Relaxed structures: MnCoAl12

One point defect at a time was put into MnCoAl12: Al vacancy (next to 10 Al and 1 Mn); Mn-on-Al antisite (next to 9 Al and 2 Co). The perfect cell has 42 atoms. Its lattice was held, and the atoms relaxed.

MnCoAl12 (Amm2), relaxed in r2SCAN (our DFT code):
{"group": "Amm2", "cell": {"a": 8.679, "b": 7.399, "c": 6.436}, "sites": [["Al", "4c", 0.1514, 0, 0.6821], ["Al", "4c", 0.3476, 0, 0.3872], ["Al", "4d", 0, 0.1813, 0.3263], ["Al", "4e", 0.5, 0.1825, 0.7425], ["Al", "8f", 0.251, 0.177, 0.0321], ["Co", "2b", 0.5, 0, 0.0724], ["Mn", "2a", 0, 0, 0.997]]}

MnCoAl12 (Amm2), relaxed in PBEsol (our DFT code):
{"group": "Amm2", "cell": {"a": 8.693, "b": 7.403, "c": 6.458}, "sites": [["Al", "4c", 0.1513, 0, 0.6817], ["Al", "4c", 0.3478, 0, 0.3876], ["Al", "4d", 0, 0.181, 0.3254], ["Al", "4e", 0.5, 0.1821, 0.7435], ["Al", "8f", 0.251, 0.177, 0.0321], ["Co", "2b", 0.5, 0, 0.073], ["Mn", "2a", 0, 0, 0.9963]]}

MnCoAl12 (Amm2), relaxed in SG4 (VASP):
{"group": "Amm2", "cell": {"a": 8.686, "b": 7.406, "c": 6.459}, "sites": [["Al", "4c", 0.1516, 0, 0.682], ["Al", "4c", 0.3476, 0, 0.3872], ["Al", "4d", 0, 0.1809, 0.3258], ["Al", "4e", 0.5, 0.182, 0.7431], ["Al", "8f", 0.251, 0.177, 0.0321], ["Co", "2b", 0.5, 0, 0.0728], ["Mn", "2a", 0, 0, 0.9965]]}

MnCoAl12 (Amm2), relaxed in r2SCAN+rVV10 (our DFT code):
{"group": "Amm2", "cell": {"a": 8.663, "b": 7.393, "c": 6.428}, "sites": [["Al", "4c", 0.1515, 0, 0.6822], ["Al", "4c", 0.3475, 0, 0.387], ["Al", "4d", 0, 0.1812, 0.3266], ["Al", "4e", 0.5, 0.1824, 0.7422], ["Al", "8f", 0.251, 0.177, 0.0321], ["Co", "2b", 0.5, 0, 0.0721], ["Mn", "2a", 0, 0, 0.9973]]}

A neutral Al vacancy (next to 10 Al and 1 Mn) in MnCoAl12 (Amm2), 42-atom cell, relaxed in r2SCAN (our DFT code):
41
Lattice="0 -7.3991 0 8.6786 0 0 0 -3.6996 9.6546" pbc="T T T"
Al 2.18 -6.105 0.219
Al 2.18 -1.294 0.219
Al 6.48 -6.091 0.253
Al 6.48 -1.308 0.253
Co 4.298 -7.399 0.513
Al 7.471 -3.7 1.106
Al 1.454 -3.7 1.266
Al 4.272 -5.063 1.599
Al 4.272 -2.336 1.599
Al 0.057 -6.052 2.087
Al 0.057 -1.347 2.087
Al 2.876 -7.399 2.64
Al 5.602 -7.399 2.569
Mn 0.001 -3.7 3.212
Al 6.518 -5.014 3.356
Al 6.518 -2.386 3.356
Al 2.147 -5.033 3.566
Al 2.147 -2.366 3.566
Co 4.366 -3.7 3.687
Al 7.676 -7.399 4.285
Al 4.388 -8.764 4.759
Al 4.388 -6.034 4.759
Al 8.643 -5.064 5.318
Al 8.643 -2.335 5.318
Al 5.746 -3.7 5.658
Al 3.12 -3.7 5.766
Al 2.148 -8.682 6.421
Al 2.148 -6.116 6.421
Mn 8.652 -7.399 6.482
Al 6.498 -8.683 6.652
Al 6.498 -6.116 6.652
Co 4.332 -7.399 6.869
Al 1.309 -3.7 7.58
Al 7.35 -3.7 7.627
Al 4.295 -9.731 8.006
Al 4.295 -5.067 8.006
Al 0.018 -8.754 8.534
Al 0.018 -6.045 8.534
Al 2.836 -7.399 8.762
Al 5.538 -7.399 9.006
Mn 0.006 -3.7 9.626

A neutral Al vacancy (next to 10 Al and 1 Mn) in MnCoAl12 (Amm2), 42-atom cell, relaxed in PBEsol (our DFT code):
41
Lattice="0 -7.4028 0 8.693 0 0 0 -3.7014 9.6865" pbc="T T T"
Al 2.183 -6.107 0.212
Al 2.183 -1.295 0.212
Al 6.489 -6.094 0.266
Al 6.489 -1.308 0.266
Co 4.303 -7.403 0.527
Al 7.499 -3.701 1.098
Al 1.478 -3.701 1.281
Al 4.272 -5.063 1.614
Al 4.272 -2.34 1.614
Al 0.068 -6.056 2.087
Al 0.068 -1.347 2.087
Al 5.609 -7.403 2.589
Al 2.87 -7.403 2.663
Mn 0.003 -3.701 3.216
Al 6.532 -5.015 3.354
Al 6.532 -2.388 3.354
Al 2.147 -5.038 3.598
Al 2.147 -2.365 3.598
Co 4.374 -3.701 3.708
Al 7.717 -7.403 4.288
Al 4.403 -8.764 4.779
Al 4.403 -6.041 4.779
Al 8.651 -5.064 5.329
Al 8.651 -2.339 5.329
Al 5.764 -3.701 5.67
Al 3.137 -3.701 5.801
Al 2.148 -8.683 6.419
Al 2.148 -6.122 6.419
Mn 8.665 -7.403 6.497
Al 6.507 -8.685 6.673
Al 6.507 -6.121 6.673
Co 4.341 -7.403 6.895
Al 1.296 -3.701 7.594
Al 7.343 -3.701 7.663
Al 4.303 -9.737 8.042
Al 4.303 -5.068 8.042
Al 0.012 -8.756 8.554
Al 0.012 -6.049 8.554
Al 2.827 -7.403 8.776
Al 5.537 -7.403 9.047
Mn 0.006 -3.701 9.652

A neutral Al vacancy (next to 10 Al and 1 Mn) in MnCoAl12 (Amm2), 42-atom cell, relaxed in SG4 (VASP):
41
Lattice="0 -7.4058 0 8.6857 0 0 0 -3.7029 9.6884" pbc="T T T"
Al 2.181 -6.109 0.211
Al 2.181 -1.296 0.211
Al 6.483 -6.096 0.271
Al 6.483 -1.31 0.271
Co 4.298 -7.406 0.527
Al 7.498 -3.703 1.095
Al 1.49 -3.703 1.29
Al 4.264 -5.065 1.613
Al 4.264 -2.341 1.613
Al 0.073 -6.058 2.091
Al 0.073 -1.348 2.091
Al 5.604 -7.406 2.587
Al 2.859 -7.406 2.667
Mn 0.002 -3.703 3.219
Al 6.526 -5.017 3.346
Al 6.526 -2.389 3.346
Al 2.143 -5.041 3.609
Al 2.143 -2.365 3.609
Co 4.37 -3.703 3.708
Al 7.707 -7.406 4.29
Al 4.407 -8.767 4.777
Al 4.407 -6.044 4.777
Al 8.638 -5.064 5.334
Al 8.638 -2.342 5.334
Al 5.772 -3.703 5.662
Al 3.141 -3.703 5.805
Al 2.15 -8.688 6.409
Al 2.15 -6.124 6.409
Mn 8.661 -7.406 6.499
Al 6.502 -8.688 6.678
Al 6.502 -6.123 6.678
Co 4.338 -7.406 6.895
Al 1.295 -3.703 7.594
Al 7.329 -3.703 7.67
Al 4.298 -9.741 8.042
Al 4.298 -5.071 8.042
Al 0.012 -8.761 8.558
Al 0.012 -6.051 8.558
Al 2.808 -7.406 8.765
Al 5.528 -7.406 9.051
Mn 0.006 -3.703 9.656

A neutral Al vacancy (next to 10 Al and 1 Mn) in MnCoAl12 (Amm2), 42-atom cell, relaxed in r2SCAN+rVV10 (our DFT code):
41
Lattice="0 -7.3925 0 8.6634 0 0 0 -3.6963 9.6426" pbc="T T T"
Al 2.176 -6.099 0.218
Al 2.176 -1.293 0.218
Al 6.468 -6.086 0.255
Al 6.468 -1.307 0.255
Co 4.29 -7.393 0.512
Al 7.461 -3.696 1.103
Al 1.457 -3.696 1.268
Al 4.262 -5.058 1.596
Al 4.262 -2.335 1.596
Al 0.06 -6.047 2.086
Al 0.06 -1.346 2.086
Al 2.866 -7.393 2.638
Al 5.592 -7.393 2.565
Mn 0 -3.696 3.21
Al 6.506 -5.009 3.348
Al 6.506 -2.383 3.348
Al 2.142 -5.029 3.566
Al 2.142 -2.364 3.566
Co 4.358 -3.696 3.682
Al 7.663 -7.393 4.28
Al 4.383 -8.756 4.752
Al 4.383 -6.029 4.752
Al 8.625 -5.059 5.314
Al 8.625 -2.334 5.314
Al 5.742 -3.696 5.646
Al 3.118 -3.696 5.76
Al 2.145 -8.674 6.409
Al 2.145 -6.111 6.409
Mn 8.638 -7.393 6.474
Al 6.486 -8.675 6.646
Al 6.486 -6.11 6.646
Co 4.325 -7.393 6.859
Al 1.307 -3.696 7.57
Al 7.334 -3.696 7.621
Al 4.288 -9.723 7.995
Al 4.288 -5.062 7.995
Al 0.018 -8.745 8.525
Al 0.018 -6.04 8.525
Al 2.824 -7.393 8.746
Al 5.527 -7.393 8.996
Mn 0.006 -3.696 9.616

A neutral Mn-on-Al antisite (next to 9 Al and 2 Co) in MnCoAl12 (Amm2), 42-atom cell, spin-polarized, relaxed in r2SCAN (our DFT code) (doubtful):
42
Lattice="0 -7.3991 0 8.6786 0 0 0 -3.6996 9.6546" pbc="T T T"
Al 2.182 -6.103 0.211
Al 6.496 -6.103 0.211
Al 2.177 -1.31 0.22
Al 6.501 -1.31 0.22
Co 4.339 -7.404 0.455
Al 1.312 -3.714 1.168
Al 7.366 -3.714 1.168
Al 4.339 -5.04 1.596
Al 4.339 -2.327 1.552
Al 0 -6.067 2.129
Al 0 -1.347 2.103
Al 3.037 -7.367 2.51
Al 5.641 -7.367 2.51
Mn 0 -3.698 3.206
Al 2.196 -4.999 3.448
Al 6.482 -4.999 3.448
Al 2.184 -2.376 3.412
Al 6.495 -2.376 3.412
Co 4.339 -3.592 3.646
Al 1.322 -7.405 4.384
Al 7.356 -7.405 4.384
Al 4.339 -8.675 4.786
Mn 4.339 -5.988 4.762
Al 0 -5.047 5.325
Al 0 -2.354 5.308
Al 3.039 -3.707 5.689
Al 5.64 -3.707 5.689
Mn 0 -7.411 6.423
Al 2.222 -6.106 6.598
Al 6.456 -6.106 6.598
Al 2.18 -8.724 6.654
Al 6.498 -8.724 6.654
Co 4.339 -7.455 6.967
Al 1.321 -3.731 7.594
Al 7.358 -3.731 7.594
Al 4.339 -9.765 7.999
Al 4.339 -5.066 7.975
Al 0 -8.767 8.532
Al 0 -6.07 8.53
Al 3.013 -7.404 8.937
Al 5.665 -7.404 8.937
Mn 0 -3.712 9.642

A neutral Mn-on-Al antisite (next to 9 Al and 2 Co) in MnCoAl12 (Amm2), 42-atom cell, spin-polarized, relaxed in PBEsol (our DFT code):
42
Lattice="0 -7.4028 0 8.693 0 0 0 -3.7014 9.6865" pbc="T T T"
Al 2.184 -6.112 0.212
Al 6.509 -6.112 0.212
Al 2.172 -1.306 0.245
Al 6.521 -1.306 0.245
Co 4.346 -7.405 0.469
Al 1.315 -3.726 1.179
Al 7.378 -3.726 1.179
Al 4.346 -5.035 1.62
Al 4.346 -2.314 1.572
Al 0 -6.08 2.131
Al 0 -1.355 2.087
Al 3.057 -7.344 2.546
Al 5.636 -7.344 2.546
Mn 0 -3.708 3.205
Al 2.186 -2.375 3.423
Al 6.507 -2.375 3.423
Al 2.203 -5.002 3.474
Al 6.49 -5.002 3.474
Co 4.346 -3.573 3.662
Al 1.32 -7.426 4.393
Al 7.373 -7.426 4.393
Mn 4.346 -5.962 4.734
Al 4.346 -8.621 4.816
Al 0 -5.054 5.335
Al 0 -2.366 5.317
Al 3.061 -3.716 5.714
Al 5.632 -3.716 5.714
Mn 0 -7.413 6.428
Al 2.261 -6.119 6.575
Al 6.432 -6.119 6.575
Al 2.179 -8.732 6.681
Al 6.514 -8.732 6.681
Co 4.346 -7.459 7.008
Al 1.328 -3.756 7.614
Al 7.365 -3.756 7.614
Al 4.346 -9.771 8.034
Al 4.346 -5.064 8.015
Al 0 -8.783 8.537
Al 0 -6.079 8.539
Al 3.017 -7.399 8.972
Al 5.676 -7.399 8.972
Mn 0 -3.717 9.654

A neutral Mn-on-Al antisite (next to 9 Al and 2 Co) in MnCoAl12 (Amm2), 42-atom cell, spin-polarized, relaxed in r2SCAN+rVV10 (our DFT code) (doubtful):
42
Lattice="0 -7.3925 0 8.6634 0 0 0 -3.6963 9.6426" pbc="T T T"
Al 2.178 -6.097 0.211
Al 6.485 -6.097 0.211
Al 2.173 -1.309 0.22
Al 6.49 -1.309 0.22
Co 4.332 -7.397 0.454
Al 1.311 -3.711 1.168
Al 7.352 -3.711 1.168
Al 4.332 -5.035 1.591
Al 4.332 -2.326 1.55
Al 0 -6.061 2.128
Al 0 -1.345 2.101
Al 3.031 -7.36 2.507
Al 5.632 -7.36 2.507
Mn 0 -3.695 3.203
Al 2.193 -4.996 3.444
Al 6.47 -4.996 3.444
Al 2.18 -2.374 3.409
Al 6.484 -2.374 3.409
Co 4.332 -3.593 3.641
Al 1.32 -7.399 4.379
Al 7.343 -7.399 4.379
Al 4.332 -8.666 4.777
Mn 4.332 -5.984 4.76
Al 0 -5.041 5.32
Al 0 -2.352 5.303
Al 3.033 -3.704 5.682
Al 5.631 -3.704 5.682
Mn 0 -7.404 6.415
Al 2.178 -8.715 6.643
Al 6.486 -8.715 6.643
Al 2.218 -6.1 6.59
Al 6.446 -6.1 6.59
Co 4.332 -7.447 6.956
Al 1.32 -3.727 7.586
Al 7.344 -3.727 7.586
Al 4.332 -9.757 7.987
Al 4.332 -5.06 7.963
Al 0 -8.758 8.522
Al 0 -6.064 8.52
Al 3.007 -7.397 8.924
Al 5.657 -7.397 8.924
Mn 0 -3.708 9.63
